Relaxed structures from a DFT study of Sb on C's site in SiC (P63mc)

They can include metastable forms and reference structures, such as a clean host or a free molecule. Learned potentials proposed many of the starting structures, and made any amorphous part.

A periodic cell (C47SbSi48, charge +1), relaxed in r2SCAN:
96
Lattice="0 0 10.0772 9.2335 5.3309 0 0 10.6619 0" pbc="T T T"
Si 4.614 2.664 0.004
Si 0 5.335 0.004
Si 4.619 7.995 0.004
Sb 9.231 5.33 1.824
C 1.583 2.746 1.889
C 4.607 2.66 1.892
C -0.001 5.341 1.892
C 3.077 5.329 1.876
C 6.061 5.33 1.889
C 1.587 7.914 1.889
C 4.624 7.991 1.892
C 7.646 8.079 1.889
C 3.17 10.66 1.889
C 6.154 10.663 1.876
C 7.646 13.247 1.889
Si 3.079 1.779 2.536
Si 4.553 4.432 2.518
Si 1.558 4.498 2.518
Si 3.115 7.059 2.518
Si 6.149 7.11 2.536
Si 4.675 9.763 2.518
Si 7.671 9.831 2.518
Si 6.115 12.39 2.518
Si 9.231 12.434 2.536
Si 7.363 4.252 2.654
Si 9.23 7.486 2.653
Si 1.865 9.582 2.653
C 3.069 1.772 4.426
C 4.599 4.435 4.412
C 1.539 4.46 4.412
C 3.091 7.097 4.412
C 6.162 7.103 4.426
C 4.632 9.766 4.412
C 7.692 9.791 4.412
C 6.14 12.428 4.411
C 9.232 12.448 4.426
C 7.643 4.413 4.488
C 9.232 7.165 4.488
C 1.588 9.744 4.488
Si 0 0 5.024
Si 4.611 2.662 5.045
Si 0 5.337 5.044
Si 3.078 5.331 5.05
Si 4.622 7.993 5.044
Si 6.155 10.662 5.05
Si 1.556 2.698 5.065
Si 6.118 5.33 5.064
Si 1.558 7.965 5.065
Si 7.677 8.029 5.065
Si 3.114 10.66 5.064
Si 7.674 13.296 5.064
C 0 0 6.929
C 1.551 2.691 6.926
C 4.617 2.666 6.93
C 0 5.33 6.93
C 3.078 5.33 6.933
C 6.127 5.329 6.926
C 1.555 7.973 6.926
C 4.616 7.997 6.93
C 7.682 8.023 6.926
C 3.106 10.659 6.926
C 6.155 10.662 6.933
C 7.678 13.304 6.926
Si 1.588 0.917 7.497
Si 7.646 6.248 7.497
Si 0.001 8.829 7.496
Si 0.001 3.559 7.558
Si 3.09 3.562 7.566
Si 6.152 3.552 7.558
Si 1.54 6.206 7.566
Si 4.605 6.226 7.566
Si 3.083 8.883 7.558
Si 6.145 8.893 7.566
Si 7.694 11.537 7.566
Si 4.629 11.556 7.566
C 1.594 0.921 9.368
C 7.641 6.252 9.367
C 0.001 8.823 9.367
C 0.001 3.557 9.454
C 3.086 3.559 9.455
C 6.154 3.554 9.454
C 1.54 6.211 9.454
C 4.609 6.224 9.454
C 3.081 8.884 9.454
C 6.149 8.891 9.454
C 7.695 11.542 9.454
C 4.625 11.555 9.455
Si 0 0 9.594
Si 1.543 2.683 10.065
Si 3.078 5.331 10.074
Si 6.139 5.327 10.065
Si 1.552 7.984 10.065
Si 7.69 8.014 10.065
Si 3.095 10.657 10.065
Si 6.155 10.663 10.074
Si 7.682 13.315 10.065

A periodic cell (C47SbSi48, charge -1), relaxed in r2SCAN:
96
Lattice="0 0 10.0772 9.2335 5.3309 0 0 10.6619 0" pbc="T T T"
Si 4.615 2.665 0.01
Si 0.005 5.347 0.011
Si 3.086 5.335 0.008
Si 4.635 7.993 0.01
Si 6.164 10.666 0.008
C 1.598 2.746 1.877
C 4.617 2.665 1.887
C 0.005 5.342 1.887
C 3.083 5.334 1.89
C 6.069 5.344 1.881
C 1.578 7.908 1.87
C 4.631 7.993 1.887
C 7.64 8.073 1.872
Sb 0.028 10.674 1.905
C 3.178 10.673 1.876
C 6.16 10.663 1.89
C 7.662 13.245 1.881
Si 4.58 4.427 2.515
Si 1.546 4.489 2.521
Si 0.005 7.105 2.502
Si 3.112 7.089 2.517
Si 6.157 7.112 2.502
Si 4.659 9.756 2.522
Si 7.694 9.813 2.516
Si 3.087 12.443 2.5
Si 6.123 12.413 2.516
Si 7.345 4.241 2.646
Si -0.001 2.222 2.655
Si 1.933 9.544 2.656
C 3.08 1.778 4.407
C 4.609 4.444 4.41
C 1.55 4.465 4.415
C 0.011 7.124 4.407
C 3.103 7.096 4.412
C 6.175 7.109 4.407
C 4.643 9.772 4.416
C 7.697 9.8 4.412
C 6.153 12.432 4.411
C 0.01 1.845 4.485
C 7.651 4.417 4.486
C 1.604 9.747 4.485
Si 0.01 0.006 5.01
Si 4.622 2.668 5.031
Si 0.007 5.345 5.032
Si 3.087 5.335 5.048
Si 4.633 7.995 5.032
Si 6.163 10.668 5.048
Si 1.564 2.699 5.056
Si 6.132 5.335 5.055
Si 1.57 7.971 5.055
Si 7.689 8.034 5.055
Si 3.12 10.667 5.056
Si 7.686 13.304 5.054
C 1.555 2.689 6.923
C 4.621 2.668 6.923
C 0.001 5.334 6.924
C 3.076 5.329 6.931
C 6.131 5.333 6.923
C 9.231 5.329 6.918
C 1.557 7.975 6.923
C 4.62 7.996 6.924
C 7.686 8.022 6.923
C 3.106 10.664 6.924
C 6.154 10.662 6.931
C 7.684 13.305 6.922
Si 1.581 0.913 7.501
Si 7.661 6.243 7.503
Si 0.005 8.843 7.503
Si 0.007 3.561 7.56
Si 3.092 3.565 7.567
Si 6.159 3.555 7.56
Si 1.546 6.207 7.566
Si 4.608 6.226 7.565
Si 3.088 8.886 7.56
Si 6.149 8.896 7.566
Si 7.696 11.539 7.565
Si 4.634 11.557 7.567
C 1.594 0.92 9.37
C 1.553 6.211 9.449
C 4.614 6.226 9.449
C 7.659 6.252 9.372
C 0.011 8.838 9.371
C 6.156 8.901 9.448
C 7.699 11.545 9.45
C 0.009 3.561 9.454
C 3.096 3.568 9.451
C 6.165 3.559 9.455
C 3.09 8.889 9.453
C 4.638 11.559 9.451
Si 0.008 0.005 9.676
Si 1.559 2.677 10.071
Si 6.148 5.344 10.073
Si 1.547 7.983 10.068
Si 7.686 8.011 10.069
Si 3.098 10.673 10.071
Si 7.702 13.315 10.072

A periodic cell (C47SbSi48, atomic moments summing to 0.3 μB), relaxed in r2SCAN:
96
Lattice="0 0 10.0772 9.2335 5.3309 0 0 10.6619 0" pbc="T T T"
Si 4.609 2.666 0.008
Si 3.077 5.335 0.005
Si 4.622 7.997 0.009
Si 6.154 10.667 0.005
Si 9.232 10.672 0.009
C 1.587 2.747 1.883
C 4.608 2.665 1.889
C 3.076 5.332 1.886
C 6.062 5.342 1.883
Sb 9.23 5.331 1.882
C 1.578 7.912 1.88
C 4.622 7.995 1.89
C 7.638 8.077 1.881
C 3.168 10.67 1.881
C 6.152 10.665 1.886
C 9.231 10.673 1.89
C 7.653 13.246 1.883
Si 3.079 1.782 2.515
Si 4.566 4.432 2.517
Si 1.547 4.494 2.52
Si 3.109 7.076 2.518
Si 6.148 7.113 2.517
Si 4.659 9.762 2.52
Si 7.678 9.823 2.517
Si 6.115 12.406 2.516
Si 9.231 12.436 2.517
Si 7.35 4.248 2.648
Si 9.227 7.52 2.652
Si 1.891 9.567 2.652
C 3.068 1.776 4.416
C 4.599 4.441 4.411
C 1.54 4.463 4.414
C -0.001 7.12 4.416
C 3.091 7.097 4.413
C 6.163 7.108 4.416
C 4.631 9.77 4.414
C 7.688 9.796 4.412
C 6.141 12.43 4.411
C 7.643 4.417 4.487
C 9.231 7.172 4.487
C 1.589 9.746 4.487
Si 4.611 2.666 5.037
Si 3.077 5.333 5.049
Si 9.232 5.335 5.016
Si 4.622 7.996 5.038
Si 6.154 10.665 5.049
Si 9.232 10.672 5.038
Si 1.553 2.699 5.06
Si 6.121 5.333 5.058
Si 1.558 7.969 5.06
Si 7.677 8.033 5.06
Si 3.111 10.664 5.059
Si 7.675 13.302 5.058
C 1.549 2.691 6.926
C 4.616 2.669 6.926
C 3.074 5.333 6.933
C 6.126 5.333 6.923
C 9.228 5.332 6.923
C 1.551 7.976 6.925
C 4.613 7.999 6.927
C 7.68 8.023 6.925
C 3.102 10.664 6.924
C 6.152 10.664 6.932
C 9.23 10.664 6.927
C 7.678 13.306 6.923
Si 1.579 0.915 7.502
Si 7.65 6.246 7.503
Si 9.231 14.169 7.503
Si 3.087 3.565 7.567
Si 6.152 3.556 7.56
Si 1.539 6.209 7.566
Si 4.603 6.228 7.566
Si 3.08 8.886 7.56
Si 6.143 8.896 7.567
Si 9.232 8.892 7.561
Si 7.691 11.54 7.567
Si 4.627 11.559 7.566
C 1.588 0.921 9.37
C 7.647 6.253 9.372
C 0.001 8.832 9.372
C 0.002 3.559 9.455
C 3.087 3.567 9.453
C 6.155 3.559 9.455
C 1.542 6.212 9.452
C 4.606 6.228 9.452
C 3.08 8.888 9.454
C 6.148 8.899 9.452
C 7.693 11.543 9.452
C 4.627 11.559 9.452
Si 0 0.003 9.648
Si 1.549 2.68 10.07
Si 6.137 5.339 10.069
Si 1.544 7.984 10.068
Si 7.683 8.013 10.069
Si 3.091 10.668 10.069
Si 7.687 13.315 10.069

A periodic cell (C47SbSi48, charge +3), relaxed in r2SCAN:
96
Lattice="0 0 10.0772 9.2335 5.3309 0 0 10.6619 0" pbc="T T T"
Si 4.616 2.665 -0.001
Sb 9.211 5.325 1.794
C 1.588 2.74 1.885
C 4.607 2.661 1.888
C 0.001 5.339 1.888
C 6.062 5.33 1.883
C 3.062 5.352 1.869
C 1.533 7.98 1.877
C 4.623 7.995 1.887
C 7.675 8.005 1.877
C 6.156 10.636 1.869
C 3.154 10.67 1.883
C 7.641 13.241 1.885
Si 3.095 1.791 2.548
Si 4.557 4.437 2.527
Si 1.558 4.511 2.529
Si 3.126 7.082 2.534
Si 6.148 7.094 2.547
Si 4.684 9.753 2.53
Si 7.695 9.824 2.533
Si 6.119 12.386 2.526
Si 9.214 12.435 2.547
Si 0.046 2.179 2.692
Si 1.912 9.603 2.693
Si 7.354 14.9 2.675
C 3.072 1.776 4.428
C 4.597 4.437 4.411
C 1.538 4.458 4.411
C 3.084 7.103 4.411
C 6.156 7.101 4.426
C 4.627 9.766 4.411
C 7.692 9.784 4.411
C 6.139 12.425 4.411
C 9.225 12.443 4.426
C 0.005 1.831 4.487
C 7.641 4.412 4.495
C 1.583 9.754 4.482
Si 9.216 5.326 5.043
Si 1.565 2.699 5.079
Si 4.611 2.664 5.052
Si 3.074 5.329 5.055
Si 6.11 5.328 5.073
Si 1.542 7.955 5.069
Si 4.616 7.994 5.053
Si 7.661 8.023 5.071
Si 3.118 10.673 5.077
Si 6.15 10.661 5.055
Si 9.23 10.664 5.053
Si 7.667 13.29 5.073
C 0.001 0 6.935
C 1.551 2.693 6.93
C 4.617 2.666 6.931
C 3.076 5.333 6.932
C 6.124 5.327 6.927
C 1.553 7.977 6.923
C 4.615 7.996 6.93
C 7.685 8.018 6.924
C 3.106 10.659 6.928
C 6.156 10.659 6.932
C 9.232 10.66 6.93
C 7.674 13.301 6.927
Si 1.594 0.921 7.495
Si 7.638 6.245 7.493
Si 9.226 14.152 7.492
Si 6.149 3.55 7.558
Si 0.001 3.56 7.556
Si 3.091 3.563 7.566
Si 1.537 6.205 7.562
Si 4.603 6.225 7.564
Si 3.083 8.882 7.554
Si 6.143 8.891 7.563
Si 7.692 11.534 7.565
Si 4.631 11.557 7.566
C 1.601 0.924 9.364
C 7.642 6.247 9.366
C 3.084 8.885 9.45
C 9.231 14.152 9.363
C 0.004 3.559 9.451
C 3.087 3.562 9.456
C 6.154 3.552 9.452
C 1.539 6.217 9.453
C 4.611 6.224 9.453
C 6.154 8.885 9.452
C 7.694 11.541 9.453
C 4.628 11.554 9.455
Si 0.014 10.665 9.552
Si 1.552 7.995 10.042
Si 7.7 8.008 10.044
Si 3.099 10.658 10.05
Si 1.547 2.687 10.053
Si 0 5.338 10.073
Si 3.079 5.338 10.063
Si 6.138 5.322 10.058
Si 4.624 7.993 10.071
Si 6.16 10.658 10.062
Si 7.678 13.314 10.059

A periodic cell (C47SbSi48, charge +3, atomic moments summing to 1.2 μB), relaxed in r2SCAN:
96
Lattice="0 0 10.0772 9.2335 5.3309 0 0 10.6619 0" pbc="T T T"
Si 4.613 2.664 0.003
Si 0 5.338 0.002
Si 4.623 7.993 0.001
Sb 9.205 5.322 1.774
C 1.587 2.74 1.885
C 4.609 2.661 1.892
C -0.001 5.336 1.892
C 3.069 5.339 1.874
C 6.059 5.332 1.891
C 1.56 7.941 1.885
C 4.62 7.994 1.891
C 7.655 8.044 1.884
C 6.153 10.649 1.875
C 3.161 10.668 1.885
C 7.644 13.241 1.892
Si 3.091 1.787 2.543
Si 4.553 4.434 2.527
Si 1.558 4.507 2.526
Si 3.121 7.068 2.53
Si 6.142 7.103 2.545
Si 4.681 9.756 2.527
Si 7.681 9.83 2.53
Si 6.115 12.386 2.527
Si 9.221 12.428 2.546
Si 0.019 2.175 2.65
Si 1.895 9.587 2.655
Si 7.363 14.909 2.652
C 3.072 1.775 4.426
C 4.6 4.436 4.416
C 1.538 4.454 4.413
C 3.084 7.101 4.415
C 6.155 7.102 4.429
C 4.626 9.767 4.413
C 7.691 9.784 4.414
C 6.141 12.428 4.416
C 9.228 12.442 4.43
C 0.001 1.815 4.468
C 7.65 4.417 4.487
C 1.571 9.755 4.469
Si 9.223 5.326 5.033
Si 1.566 2.695 5.063
Si 4.614 2.664 5.051
Si 3.075 5.329 5.055
Si 6.114 5.332 5.067
Si 1.545 7.958 5.063
Si 4.615 7.995 5.052
Si 7.664 8.022 5.062
Si 3.117 10.672 5.063
Si 6.153 10.661 5.055
Si 9.232 10.662 5.052
Si 7.674 13.291 5.068
C 1.549 2.691 6.927
C 4.618 2.666 6.931
C 0 5.33 6.931
C 3.077 5.333 6.933
C 6.129 5.327 6.935
C 1.552 7.98 6.931
C 4.616 7.997 6.931
C 7.687 8.016 6.929
C 3.104 10.658 6.927
C 6.157 10.66 6.933
C 7.678 13.306 6.936
C 0.002 0.001 6.958
Si 1.605 0.927 7.489
Si 7.637 6.251 7.493
Si 9.232 14.15 7.493
Si 6.148 3.549 7.564
Si 0.002 3.563 7.557
Si 3.094 3.566 7.565
Si 1.54 6.202 7.565
Si 4.601 6.227 7.567
Si 3.087 8.881 7.557
Si 6.142 8.894 7.564
Si 7.694 11.533 7.568
Si 4.635 11.558 7.565
Si 0.016 0.01 9.444
C 1.6 0.924 9.386
C 7.648 6.246 9.406
C 0 8.831 9.407
C 0.003 3.559 9.453
C 3.088 3.562 9.453
C 6.153 3.552 9.457
C 1.54 6.213 9.454
C 4.611 6.225 9.454
C 3.083 8.885 9.453
C 6.15 8.889 9.453
C 7.696 11.542 9.455
C 4.628 11.555 9.454
Si 1.547 2.7 10.06
Si 3.079 5.334 10.07
Si 6.124 5.317 10.07
Si 1.565 7.979 10.059
Si 7.693 8.028 10.058
Si 3.111 10.653 10.059
Si 6.158 10.661 10.07
Si 7.666 13.307 10.071

A periodic cell (C47SbSi48, charge +2, atomic moments summing to 0.6 μB), relaxed in r2SCAN:
96
Lattice="0 0 10.0772 9.2335 5.3309 0 0 10.6619 0" pbc="T T T"
Si 4.614 2.664 0.001
Si -0.001 5.336 0
Si 4.621 7.994 -0.001
Sb 9.212 5.324 1.805
C 1.585 2.741 1.887
C 4.608 2.661 1.89
C 0 5.339 1.891
C 3.07 5.341 1.873
C 6.065 5.33 1.886
C 1.559 7.949 1.883
C 4.623 7.994 1.89
C 7.662 8.04 1.884
C 6.154 10.649 1.874
C 3.158 10.666 1.886
C 7.645 13.245 1.887
Si 3.088 1.786 2.542
Si 4.557 4.436 2.522
Si 1.558 4.504 2.523
Si 3.119 7.073 2.526
Si 6.149 7.101 2.542
Si 4.678 9.758 2.524
Si 7.683 9.825 2.526
Si 6.118 12.388 2.521
Si 9.221 12.434 2.542
Si 0.025 2.155 2.671
Si 1.88 9.6 2.672
Si 7.375 14.916 2.658
C 3.07 1.774 4.427
C 4.6 4.437 4.411
C 1.539 4.458 4.411
C 3.087 7.101 4.411
C 6.16 7.102 4.427
C 4.628 9.766 4.411
C 7.692 9.787 4.411
C 6.141 12.428 4.41
C 9.229 12.446 4.426
C 0.003 1.831 4.487
C 7.643 4.413 4.49
C 1.584 9.75 4.484
Si 4.612 2.664 5.048
Si -0.001 5.335 5.049
Si 9.224 5.329 5.033
Si 4.62 7.994 5.049
Si 1.561 2.699 5.072
Si 3.076 5.33 5.052
Si 6.116 5.329 5.069
Si 1.551 7.961 5.067
Si 7.67 8.026 5.068
Si 3.116 10.668 5.071
Si 6.153 10.662 5.052
Si 7.672 13.294 5.069
C 0 0 6.935
C 1.551 2.692 6.928
C 4.617 2.666 6.93
C -0.001 5.33 6.93
C 3.077 5.332 6.932
C 6.126 5.328 6.927
C 1.554 7.976 6.924
C 4.615 7.997 6.929
C 7.684 8.02 6.926
C 3.105 10.659 6.927
C 6.155 10.66 6.932
C 7.676 13.303 6.926
Si 1.591 0.919 7.498
Si 7.642 6.246 7.497
Si 9.23 14.155 7.496
Si 0.001 3.559 7.557
Si 3.09 3.562 7.566
Si 6.151 3.551 7.558
Si 1.539 6.206 7.564
Si 4.604 6.226 7.565
Si 3.083 8.883 7.556
Si 6.144 8.891 7.564
Si 7.694 11.536 7.565
Si 4.63 11.557 7.565
C 1.596 0.922 9.367
C 7.641 6.249 9.37
C 9.232 14.153 9.367
C 0.002 3.558 9.453
C 3.086 3.561 9.455
C 6.153 3.552 9.453
C 1.54 6.213 9.454
C 4.609 6.224 9.454
C 3.082 8.884 9.452
C 6.151 8.888 9.454
C 7.694 11.54 9.454
C 4.627 11.554 9.455
Si 0.006 10.662 9.581
Si 1.545 2.684 10.059
Si 3.078 5.334 10.069
Si 6.137 5.324 10.061
Si 1.55 7.989 10.052
Si 7.694 8.01 10.054
Si 3.096 10.658 10.056
Si 6.157 10.659 10.069
Si 7.679 13.314 10.062

A periodic cell (C47SbSi48, charge +1), relaxed in r2SCAN:
96
Lattice="0 0 10.0772 9.2335 5.3309 0 0 10.6619 0" pbc="T T T"
Si 0.002 5.325 0.001
Si 3.095 5.341 0.006
Si 6.162 5.333 0.001
Si 1.542 7.977 0.005
Si 4.601 8.005 0.005
Si 3.074 10.665 0.001
Si 6.141 10.673 0.005
Si 4.635 13.335 0.006
Si 7.695 13.308 0.005
C 1.589 2.693 1.798
C 7.645 8.024 1.797
C 0 10.604 1.797
C 4.629 2.673 1.887
C 0 5.321 1.895
C 3.091 5.337 1.887
C 6.164 5.335 1.895
C 1.539 7.981 1.887
C 4.605 8.004 1.886
C 3.07 10.666 1.895
C 6.143 10.668 1.887
C 7.696 13.312 1.886
Si 9.232 7.107 2.089
Si 3.093 1.786 2.503
Si 1.555 4.449 2.503
Si 4.624 4.446 2.518
Si -0.001 7.098 2.519
Si 3.077 7.107 2.517
Si 6.139 7.117 2.503
Si 1.537 9.753 2.503
Si 4.608 9.777 2.519
Si 7.677 9.781 2.503
Si 6.155 12.438 2.517
Si 7.695 15.084 2.503
Sb 0.001 1.777 4.403
C 4.628 4.448 4.412
C 1.593 4.519 4.41
C 0 7.094 4.412
C 3.079 7.107 4.404
C 6.062 7.117 4.41
C 1.58 9.686 4.41
C 4.605 9.78 4.412
C 7.639 9.851 4.41
C 3.172 12.446 4.41
C 6.156 12.439 4.404
C 7.656 15.018 4.41
Si 0.001 5.331 5.042
Si 6.156 5.33 5.042
Si 3.123 5.377 5.039
Si 1.558 7.934 5.039
Si 4.556 8.012 5.039
Si 3.079 10.661 5.042
Si 6.112 10.708 5.038
Si 4.68 13.342 5.039
Si 7.678 13.266 5.039
Si 1.88 2.861 5.18
Si 7.356 8.193 5.18
Si 0.002 10.269 5.18
C 0.001 5.329 6.923
C 3.095 5.341 6.926
C 6.158 5.331 6.923
C 1.541 7.976 6.927
C 4.601 8.005 6.927
C 3.077 10.663 6.923
C 6.14 10.672 6.926
C 4.635 13.336 6.926
C 7.695 13.308 6.927
C 1.594 2.696 7.006
C 7.641 8.027 7.006
C 0.001 10.599 7.005
Si 0.002 3.57 7.561
Si 3.134 3.585 7.6
Si 1.549 6.207 7.564
Si 4.625 6.232 7.564
Si 7.682 6.211 7.56
Si 0.002 8.822 7.601
Si 3.065 8.884 7.564
Si 6.104 8.916 7.601
Si 1.555 11.542 7.561
Si 7.689 11.538 7.564
Si 4.612 11.563 7.564
Si 6.172 14.215 7.564
C 0.002 3.556 9.441
C 7.696 6.219 9.441
C 1.542 11.55 9.441
C 3.125 3.58 9.456
C 1.547 6.206 9.456
C 4.628 6.231 9.456
C 0.003 8.834 9.456
C 3.066 8.887 9.456
C 6.113 8.911 9.456
C 7.692 11.537 9.456
C 4.61 11.562 9.456
C 6.173 14.218 9.456
Si 1.58 2.688 10.011
Si 7.656 8.019 10.011
Si 0.001 10.616 10.011

A periodic cell (C47SbSi48, charge -1), relaxed in r2SCAN:
96
Lattice="0 0 10.0772 9.2335 5.3309 0 0 10.6619 0" pbc="T T T"
Si 3.096 5.341 0.001
Si 1.541 7.982 -0.001
Si 4.636 13.337 0.001
C 1.585 2.691 1.806
C 7.652 8.022 1.8
C 0.003 10.609 1.8
C 0.003 5.323 1.883
C 3.091 5.338 1.886
C 6.162 5.333 1.884
C 1.541 7.984 1.883
C 4.606 8.003 1.883
C 3.074 10.667 1.883
C 6.147 10.669 1.883
C 4.631 13.333 1.886
C 7.696 13.313 1.883
Si 0 1.776 2.163
Si 4.625 4.446 2.522
Si 1.551 4.45 2.509
Si 0.002 7.097 2.521
Si 3.078 7.108 2.532
Si 6.142 7.114 2.507
Si 1.542 9.759 2.506
Si 4.609 9.779 2.521
Si 7.684 9.781 2.506
Si 3.092 12.444 2.508
Si 6.157 12.437 2.532
Si 7.694 15.089 2.508
C 4.627 4.447 4.41
C 1.58 4.52 4.405
C 0.002 7.088 4.405
C 3.075 7.109 4.417
C 6.059 7.101 4.396
C 1.598 9.698 4.395
C 4.601 9.784 4.406
C 7.658 9.86 4.394
C 3.166 12.435 4.404
C 6.156 12.435 4.417
C 7.641 15.023 4.397
Sb 9.193 7.085 4.472
Si 6.154 5.329 5.035
Si 3.119 5.364 5.043
Si 1.541 7.956 5.046
Si 4.576 8.021 5.05
Si 3.078 10.66 5.037
Si 6.122 10.683 5.046
Si 9.232 10.662 5.036
Si 4.666 13.344 5.043
Si 7.696 13.278 5.05
Si 1.877 2.86 5.183
Si 7.29 8.231 5.208
Si 0.002 10.196 5.207
C 0.001 5.327 6.924
C 3.092 5.341 6.928
C 6.162 5.334 6.922
C 1.551 7.97 6.929
C 4.591 8 6.932
C 3.075 10.664 6.925
C 6.138 10.685 6.93
C 4.634 13.333 6.928
C 7.686 13.303 6.932
C 1.584 2.692 7.01
C 7.654 8.023 7.019
C 0.003 10.613 7.018
Si 1.542 0.892 7.559
Si 0.005 3.554 7.559
Si 3.126 3.581 7.568
Si 1.557 6.21 7.563
Si 4.619 6.24 7.556
Si 7.699 6.22 7.565
Si 0.003 8.824 7.553
Si 3.07 8.874 7.558
Si 6.105 8.917 7.554
Si 7.681 11.547 7.558
Si 4.618 11.568 7.563
Si 6.176 14.206 7.556
C 0.007 3.558 9.445
C 3.126 3.581 9.444
C 7.694 6.218 9.448
C 0.007 8.837 9.436
C 6.119 8.913 9.436
C 1.548 11.552 9.444
C 1.548 6.207 9.456
C 4.63 6.233 9.452
C 3.069 8.89 9.455
C 7.696 11.539 9.454
C 4.613 11.563 9.456
C 6.175 14.219 9.453
Si 1.58 2.688 10.016
Si 7.66 8.02 10.011
Si 0.004 10.618 10.01
Si 0.005 5.326 10.073
Si 6.162 5.334 10.073
Si 4.607 8.009 10.076
Si 3.078 10.667 10.073
Si 6.145 10.669 10.076
Si 7.702 13.312 10.075

A periodic cell (C47SbSi48, atomic moments summing to 0.3 μB), relaxed in r2SCAN:
96
Lattice="0 0 10.0772 9.2335 5.3309 0 0 10.6619 0" pbc="T T T"
Si 3.095 5.341 0.003
Si 1.542 7.979 0.002
Si 4.604 8.006 0.001
Si 6.143 10.671 0.002
Si 4.635 13.336 0.003
Si 7.698 13.31 0.002
C 1.588 2.693 1.801
C 7.647 8.024 1.797
C 0.001 10.606 1.798
C 4.629 2.672 1.886
C 0.002 5.322 1.889
C 3.091 5.337 1.886
C 6.163 5.334 1.889
C 1.54 7.982 1.885
C 4.606 8.004 1.884
C 3.072 10.666 1.888
C 6.145 10.668 1.885
C 7.697 13.313 1.885
Si -0.001 1.776 2.117
Si 4.625 4.446 2.521
Si 1.553 4.45 2.506
Si 0.001 7.097 2.52
Si 3.078 7.107 2.523
Si 6.141 7.115 2.505
Si 1.54 9.756 2.504
Si 4.608 9.778 2.52
Si 7.681 9.782 2.504
Si 3.092 12.446 2.506
Si 6.156 12.438 2.523
Si 7.694 15.087 2.505
C 4.628 4.448 4.412
C 1.587 4.521 4.407
C 0.002 7.092 4.41
C 3.078 7.108 4.409
C 6.06 7.108 4.403
Sb 9.213 7.098 4.449
C 1.589 9.691 4.403
C 4.604 9.782 4.41
C 7.649 9.857 4.402
C 3.17 12.44 4.407
C 6.156 12.438 4.409
C 7.649 15.021 4.404
Si 0 5.332 5.039
Si 6.155 5.33 5.038
Si 3.121 5.37 5.042
Si 1.551 7.944 5.042
Si 4.567 8.016 5.045
Si 3.079 10.66 5.039
Si 6.117 10.696 5.043
Si 4.673 13.343 5.041
Si 7.687 13.272 5.044
Si 1.884 2.863 5.184
Si 7.319 8.214 5.196
Si 0.002 10.231 5.195
C 0.001 5.328 6.923
C 3.093 5.341 6.928
C 6.16 5.332 6.922
C 1.545 7.973 6.928
C 4.596 8.002 6.93
C 3.076 10.662 6.924
C 6.139 10.678 6.928
C 4.634 13.334 6.927
C 7.691 13.306 6.929
C 1.589 2.694 7.009
C 7.647 8.025 7.013
C 0.002 10.605 7.013
Si 0.004 3.562 7.559
Si 3.13 3.583 7.585
Si 1.553 6.208 7.563
Si 4.622 6.236 7.559
Si 7.691 6.215 7.562
Si 0.002 8.823 7.578
Si 3.068 8.878 7.561
Si 6.104 8.916 7.578
Si 1.548 11.548 7.559
Si 7.685 11.543 7.56
Si 4.615 11.565 7.563
Si 6.174 14.21 7.56
C 0.004 3.558 9.442
C 7.694 6.218 9.444
C 0.005 8.835 9.447
C 6.116 8.912 9.447
C 1.545 11.55 9.441
C 3.125 3.58 9.451
C 1.548 6.207 9.456
C 4.629 6.232 9.454
C 3.068 8.888 9.455
C 7.694 11.538 9.455
C 4.611 11.562 9.456
C 6.174 14.218 9.454
Si 1.579 2.688 10.013
Si 7.658 8.019 10.01
Si 0.003 10.618 10.01
Si 0.003 5.326 10.075
Si 6.162 5.333 10.075
Si 3.075 10.665 10.075

A periodic cell (C47SbSi48, charge +3), relaxed in r2SCAN:
96
Lattice="0 0 10.0772 9.2335 5.3309 0 0 10.6619 0" pbc="T T T"
Si 3.1 5.344 0.005
Si 6.163 5.333 0.002
Si 1.548 7.98 0.004
Si 4.605 8.003 0.003
Si 6.148 10.676 0.002
Si 4.64 13.338 0.005
Si 7.696 13.311 0.004
C 1.596 2.697 1.793
C 7.647 8.022 1.795
C 0 10.604 1.796
C 0.005 5.324 1.892
C 3.094 5.34 1.886
C 6.166 5.335 1.896
C 1.54 7.987 1.887
C 4.61 8.005 1.884
C 3.075 10.667 1.891
C 6.149 10.664 1.886
C 4.634 13.334 1.885
C 7.699 13.314 1.885
Si 0.012 1.781 2.063
Si 3.099 1.788 2.492
Si 4.627 4.447 2.512
Si 1.561 4.455 2.494
Si 0.003 7.1 2.512
Si 3.083 7.112 2.505
Si 6.143 7.116 2.493
Si 1.54 9.765 2.484
Si 4.612 9.778 2.51
Si 7.69 9.776 2.483
Si 6.161 12.438 2.505
Si 7.696 15.085 2.495
Sb -0.001 1.776 4.39
C 4.623 4.446 4.407
C 1.591 4.52 4.405
C 3.069 7.13 4.395
C 6.068 7.105 4.405
C 1.544 9.759 4.401
C 4.602 9.776 4.408
C 7.685 9.784 4.4
C 3.163 12.445 4.404
C 6.165 12.415 4.395
C 9.228 12.425 4.409
C 7.645 15.02 4.405
Si 3.113 5.379 5.044
Si 7.673 13.25 5.049
Si 4.67 13.336 5.044
Si 0.014 5.327 5.053
Si 6.135 5.316 5.054
Si 1.531 7.938 5.053
Si 4.54 8.02 5.051
Si 3.076 10.677 5.053
Si 6.096 10.688 5.054
Si 1.88 2.87 5.197
Si 7.297 8.175 5.222
Si 9.182 15.567 5.22
C 0.005 5.331 6.923
C 3.096 5.346 6.923
C 6.155 5.329 6.924
C 1.541 7.987 6.925
C 4.605 8.005 6.926
C 3.081 10.664 6.923
C 6.15 10.666 6.925
C 4.639 13.334 6.923
C 7.696 13.309 6.926
C 1.599 2.699 7.011
C 7.656 8.015 7.002
C 9.232 15.943 7.005
Si 0.011 3.575 7.569
Si 3.138 3.588 7.604
Si 1.55 6.206 7.569
Si 4.622 6.229 7.571
Si 7.669 6.201 7.579
Si 3.065 8.888 7.571
Si 6.093 8.919 7.61
Si 1.561 11.546 7.568
Si 7.693 11.537 7.571
Si 4.611 11.565 7.569
Si 9.232 14.142 7.611
Si 6.169 14.213 7.57
C 0.005 3.557 9.441
C 7.695 6.218 9.445
C 1.545 11.551 9.441
C 3.129 3.582 9.454
C 1.549 6.209 9.455
C 4.631 6.231 9.456
C 0.004 8.837 9.455
C 3.07 8.888 9.455
C 6.12 8.909 9.454
C 7.695 11.539 9.455
C 4.614 11.561 9.454
C 6.175 14.219 9.456
Si 1.588 2.693 10.006
Si 7.663 8.018 10.006
Si 0.004 10.62 10.006
Si 0.006 5.329 10.076
Si 3.079 10.666 10.075
